Relaxed structures: Fm-3m Pt(111) on P21/c MoO2(10-1)

4 cells of Pt(111) on 1 of MoO2(10-1), with [1-21] along [010]; the film is strained by +0.9% and +0.1% in the plane and −0.5% along its normal. The learned potential PET-MAD placed the film on the substrate, for up to three pairs of terminations. DFT then relaxed up to 6 Å on each side of the interface, with the rest of the substrate held and the rest of the film rigid, and the same atoms of each slab alone.

The strained slab of Fm-3m Pt(111) alone (Pt24), relaxed in r2SCAN+rVV10:
24
Lattice="4.8651 0 0 0 5.5687 0 0 0 25.6" pbc="T T F"
Pt 0.869 1.27 7.207
Pt 3.302 2.662 7.207
Pt 0.869 4.054 7.207
Pt 3.302 5.447 7.207
Pt 4.128 1.268 9.472
Pt 1.696 2.661 9.472
Pt 4.128 4.053 9.472
Pt 1.696 5.445 9.472
Pt 2.519 1.268 11.697
Pt 0.087 2.66 11.697
Pt 2.519 4.052 11.697
Pt 0.087 5.444 11.697
Pt 0.903 1.267 13.917
Pt 3.336 2.66 13.917
Pt 0.903 4.052 13.917
Pt 3.336 5.444 13.917
Pt 4.149 1.267 16.152
Pt 1.716 2.66 16.152
Pt 4.149 4.052 16.152
Pt 1.716 5.444 16.152
Pt 2.531 1.27 18.427
Pt 0.098 2.663 18.427
Pt 2.531 4.055 18.427
Pt 0.098 5.447 18.427
